Relaxed structures: P6/mmm SrAg5(0001) on Cm AlGa3N4(010) [wurtzite (11-20)]

2 cells of SrAg5(0001) on 1 of AlGa3N4(010), with [11-20] along [001]; the film is strained by +4.1% and −3.9% in the plane and +0.1% along its normal. The learned potential PET-MAD placed the film on the substrate, for up to three pairs of terminations. DFT then relaxed up to 6 Å on each side of the interface, with the rest of the substrate held and the rest of the film rigid, and the same atoms of each slab alone.

The interface (30 Ag, 12 Al, 36 Ga, 48 N and 6 Sr atoms), relaxed in r2SCAN+rVV10:
132
Lattice="5.4754 0 0 0.0009 10.2742 0 0 0 44.8" pbc="T T F"
N 0.877 0.645 6.861
N 0.904 5.853 6.903
N 2.712 8.364 6.917
N 2.756 3.216 6.969
Ga 1.083 2.449 7.126
Ga 2.538 5.029 7.11
Al 1.093 7.612 7.144
Ga 2.558 10.172 7.113
Ga 5.45 0.002 8.43
Ga 5.462 5.155 8.43
Ga 3.67 7.72 8.441
N 3.646 0.691 8.47
Al 3.665 2.589 8.462
N 5.436 3.203 8.48
N 3.65 5.781 8.472
N 0.036 8.324 8.495
Ga 2.737 0.014 10.087
N 0.9 0.633 10.05
Ga 0.919 2.582 10.087
N 2.783 3.173 10.068
Ga 2.731 5.136 10.081
N 0.909 5.814 10.055
Al 0.922 7.716 10.087
N 2.714 8.336 10.063
N 3.658 0.689 11.644
Al 3.653 2.587 11.644
N 5.441 3.205 11.644
Ga 0.01 5.158 11.644
N 3.652 5.774 11.644
Ga 3.652 7.718 11.644
N 0.042 8.312 11.644
Ga 0.001 10.273 11.644
Ga 2.747 0.021 13.224
N 0.914 0.637 13.224
Ga 0.914 2.581 13.224
N 2.779 3.175 13.224
Ga 2.738 5.136 13.224
N 0.921 5.827 13.224
Al 0.916 7.724 13.224
N 2.704 8.342 13.224
N 3.658 0.689 14.805
Al 3.653 2.587 14.805
N 5.441 3.205 14.805
Ga 0.01 5.158 14.805
N 3.652 5.774 14.805
Ga 3.652 7.718 14.805
N 0.042 8.312 14.805
Ga 0.001 10.273 14.805
Ga 2.747 0.021 16.386
N 0.914 0.637 16.386
Ga 0.914 2.581 16.386
N 2.779 3.175 16.386
Ga 2.738 5.136 16.386
N 0.921 5.827 16.386
Al 0.916 7.724 16.386
N 2.704 8.342 16.386
N 3.658 0.689 17.967
Al 3.653 2.587 17.967
N 5.441 3.205 17.967
Ga 0.01 5.158 17.967
N 3.652 5.774 17.967
Ga 3.652 7.718 17.967
N 0.042 8.312 17.967
Ga 0.001 10.273 17.967
Ga 0.916 2.57 19.533
N 2.767 3.187 19.515
Ga 2.741 5.149 19.545
N 0.926 5.827 19.544
Al 0.916 7.732 19.549
Ga 2.748 0.013 19.561
N 0.911 0.632 19.562
N 2.709 8.34 19.553
Al 3.661 2.576 21.038
N 5.449 3.197 21.115
Ga 0.01 5.153 21.102
N 3.66 5.785 21.123
N 0.037 8.316 21.118
N 3.648 0.682 21.155
Ga 3.654 7.734 21.15
Ga 5.474 10.268 21.161
N 2.762 3.216 22.594
Ga 0.959 2.538 22.695
Ga 2.743 5.17 22.713
N 0.943 5.84 22.693
Al 0.892 7.751 22.728
N 2.685 8.348 22.732
Ga 2.742 0.01 22.805
N 0.907 0.618 22.768
Al 3.854 2.497 23.854
Ga 5.391 5.082 24.098
N 5.457 3.226 24.207
N 5.459 8.295 24.238
N 3.664 0.782 24.327
N 3.669 5.792 24.27
Ga 3.62 7.726 24.336
Ga 5.438 10.211 24.379
Ag 0.735 3.611 26.389
Ag 3.168 5.166 26.373
Sr 0.509 7.27 26.532
Ag 0.797 0.245 26.75
Ag 3.174 8.759 26.655
Sr 3.5 1.686 26.838
Ag 1.978 4.455 28.722
Ag 4.718 4.456 28.68
Ag 3.359 6.973 28.836
Ag 0.655 1.945 28.921
Ag 4.754 9.55 28.904
Ag 2.031 9.616 29.017
Ag 0.621 3.706 31.086
Ag 3.357 5.223 31.07
Sr 0.634 6.991 31.133
Ag 0.589 0.185 31.171
Sr 3.352 1.902 31.189
Ag 3.398 8.668 31.167
Ag 0.623 1.874 33.407
Ag 1.99 4.443 33.407
Ag 4.73 4.442 33.406
Ag 3.361 7.011 33.407
Ag 1.993 9.579 33.406
Ag 4.729 9.58 33.407
Ag 0.625 0.14 35.668
Ag 0.625 3.614 35.669
Ag 3.363 5.278 35.668
Ag 3.363 8.751 35.669
Sr 3.364 1.876 35.779
Sr 0.627 7.013 35.779
Ag 0.619 1.879 37.869
Ag 1.986 4.447 37.944
Ag 4.725 4.447 37.946
Ag 3.357 7.016 37.869
Ag 1.987 9.584 37.946
Ag 4.725 9.584 37.944

The strained slab of P6/mmm SrAg5(0001) alone (30 Ag and 6 Sr atoms), relaxed in r2SCAN+rVV10:
36
Lattice="5.4754 0 0 0.0009 10.2742 0 0 0 25.6" pbc="T T F"
Ag 0.658 0.035 7.094
Ag 0.656 3.742 7.093
Ag 3.402 5.173 7.096
Ag 3.397 8.878 7.093
Sr 3.396 1.887 7.354
Sr 0.663 7.025 7.355
Ag 0.656 1.879 9.379
Ag 2.026 4.449 9.426
Ag 4.765 4.451 9.429
Ag 3.399 7.017 9.378
Ag 2.029 9.587 9.425
Ag 4.764 9.59 9.429
Ag 0.66 0.172 11.691
Sr 3.399 1.883 11.75
Ag 0.661 3.595 11.693
Ag 3.396 5.311 11.693
Ag 3.397 8.731 11.692
Sr 0.66 7.021 11.753
Ag 0.66 1.881 13.967
Ag 2.028 4.451 13.968
Ag 4.768 4.45 13.967
Ag 3.398 7.019 13.967
Ag 2.03 9.587 13.967
Ag 4.766 9.588 13.968
Ag 0.662 0.148 16.229
Ag 0.662 3.622 16.23
Ag 3.4 5.285 16.229
Ag 3.4 8.759 16.23
Sr 3.401 1.883 16.339
Sr 0.664 7.021 16.339
Ag 0.656 1.886 18.43
Ag 3.394 7.024 18.43
Ag 2.024 4.454 18.505
Ag 4.762 4.455 18.507
Ag 2.025 9.592 18.507
Ag 4.762 9.592 18.505

The interface (30 Ag, 12 Al, 36 Ga, 48 N and 6 Sr atoms), relaxed in r2SCAN+rVV10:
132
Lattice="5.4754 0 0 0.0009 10.2742 0 0 0 44.8" pbc="T T F"
N 0.877 0.645 6.956
N 0.904 5.853 6.998
N 2.712 8.364 7.011
N 2.756 3.216 7.064
Ga 1.083 2.449 7.22
Ga 2.538 5.029 7.205
Al 1.093 7.612 7.239
Ga 2.558 10.172 7.208
Ga 5.45 0.002 8.524
Ga 5.462 5.155 8.525
Ga 3.67 7.72 8.536
N 3.646 0.691 8.564
Al 3.665 2.589 8.557
N 5.436 3.203 8.575
N 3.65 5.781 8.566
N 0.036 8.324 8.589
N 0.9 0.633 10.145
N 0.909 5.814 10.15
Ga 2.737 0.014 10.182
Ga 0.919 2.582 10.182
N 2.783 3.173 10.163
Ga 2.731 5.136 10.175
Al 0.922 7.716 10.181
N 2.714 8.336 10.158
N 3.658 0.689 11.738
Al 3.653 2.587 11.738
N 5.441 3.205 11.738
Ga 0.01 5.158 11.738
N 3.652 5.774 11.738
Ga 3.652 7.718 11.738
N 0.042 8.312 11.738
Ga 0.001 10.273 11.738
Ga 2.747 0.021 13.319
N 0.914 0.637 13.319
Ga 0.914 2.581 13.319
N 2.779 3.175 13.319
Ga 2.738 5.136 13.319
N 0.921 5.827 13.319
Al 0.916 7.724 13.319
N 2.704 8.342 13.319
N 3.658 0.689 14.9
Al 3.653 2.587 14.9
N 5.441 3.205 14.9
Ga 0.01 5.158 14.9
N 3.652 5.774 14.9
Ga 3.652 7.718 14.9
N 0.042 8.312 14.9
Ga 0.001 10.273 14.9
Ga 2.747 0.021 16.481
N 0.914 0.637 16.481
Ga 0.914 2.581 16.481
N 2.779 3.175 16.481
Ga 2.738 5.136 16.481
N 0.921 5.827 16.481
Al 0.916 7.724 16.481
N 2.704 8.342 16.481
N 3.658 0.689 18.061
Al 3.653 2.587 18.061
N 5.441 3.205 18.061
Ga 0.01 5.158 18.061
N 3.652 5.774 18.061
Ga 3.652 7.718 18.061
N 0.042 8.312 18.061
Ga 0.001 10.273 18.061
Ga 2.747 0.023 19.636
N 0.916 0.642 19.64
Ga 0.917 2.586 19.637
N 2.776 3.184 19.63
Ga 2.74 5.142 19.641
N 0.922 5.824 19.649
Al 0.919 7.724 19.642
N 2.708 8.347 19.643
Ga 0.002 0.002 21.216
N 3.662 0.69 21.209
Al 3.667 2.591 21.187
N 5.453 3.213 21.215
Ga 0.012 5.164 21.236
N 3.658 5.786 21.214
Ga 3.662 7.724 21.214
N 0.047 8.317 21.22
Ga 2.743 0.024 22.801
N 0.935 0.666 22.792
Ga 0.943 2.598 22.807
N 2.779 3.219 22.756
Ga 2.744 5.166 22.811
N 0.934 5.836 22.832
Al 0.918 7.733 22.827
N 2.697 8.359 22.808
Al 3.783 2.582 24.177
Ga 5.422 0.01 24.306
N 3.687 0.763 24.282
N 3.703 5.803 24.329
Ga 3.736 7.697 24.291
N 5.475 8.409 24.307
N 0.008 3.219 24.357
Ga 0.033 5.113 24.403
Ag 2.709 1.141 26.308
Ag 2.59 6.421 26.331
Ag 1.307 8.964 26.294
Ag 0.056 1.74 26.389
Ag 3.701 3.91 26.627
Ag 5.405 6.334 26.679
Sr 4.056 9.1 28.485
Ag 1.269 0.517 28.599
Ag 3.91 2.116 28.682
Sr 1.143 3.938 28.699
Ag 1.4 7.43 28.695
Ag 3.832 5.698 28.78
Ag 5.334 1.372 30.935
Ag 5.354 6.546 30.933
Ag 1.24 9.111 30.945
Ag 2.585 1.375 30.97
Ag 3.96 3.937 30.982
Ag 2.605 6.548 31.043
Ag 1.226 0.542 33.251
Ag 3.964 2.252 33.251
Sr 1.227 3.966 33.251
Ag 3.965 5.679 33.251
Ag 1.227 7.389 33.251
Sr 3.965 9.103 33.251
Ag 2.593 1.396 35.525
Ag 5.331 1.397 35.524
Ag 2.594 6.534 35.524
Ag 5.331 6.533 35.525
Ag 3.961 3.965 35.576
Ag 1.224 9.102 35.576
Sr 1.227 3.971 37.623
Sr 3.966 9.108 37.623
Ag 1.225 0.687 37.855
Ag 3.965 2.121 37.858
Ag 3.964 5.824 37.855
Ag 1.228 7.258 37.858

The strained slab of P6/mmm SrAg5(0001) alone (30 Ag and 6 Sr atoms), relaxed in r2SCAN+rVV10:
36
Lattice="5.4754 0 0 0.0009 10.2742 0 0 0 25.6" pbc="T T F"
Ag 2.685 1.438 7.093
Ag 5.423 1.436 7.092
Ag 2.686 6.574 7.092
Ag 5.423 6.575 7.093
Ag 4.055 4.005 7.171
Ag 1.318 9.142 7.171
Sr 1.323 4.003 9.255
Sr 4.061 9.14 9.255
Ag 1.32 0.607 9.37
Ag 4.06 2.264 9.371
Ag 4.058 5.744 9.37
Ag 1.323 7.401 9.371
Ag 2.688 1.435 11.634
Ag 5.428 1.433 11.636
Ag 4.058 4 11.623
Ag 2.691 6.57 11.636
Ag 5.426 6.572 11.634
Ag 1.321 9.137 11.623
Ag 1.322 0.579 13.901
Ag 4.06 2.288 13.901
Sr 1.322 4.003 13.901
Ag 4.06 5.716 13.901
Ag 1.323 7.425 13.901
Sr 4.061 9.14 13.901
Ag 2.688 1.433 16.175
Ag 5.426 1.433 16.175
Ag 4.057 4.001 16.226
Ag 2.689 6.571 16.175
Ag 5.426 6.57 16.175
Ag 1.319 9.138 16.226
Sr 1.323 4.008 18.274
Sr 4.061 9.145 18.274
Ag 1.321 0.724 18.506
Ag 4.061 2.158 18.508
Ag 4.059 5.861 18.506
Ag 1.324 7.295 18.508
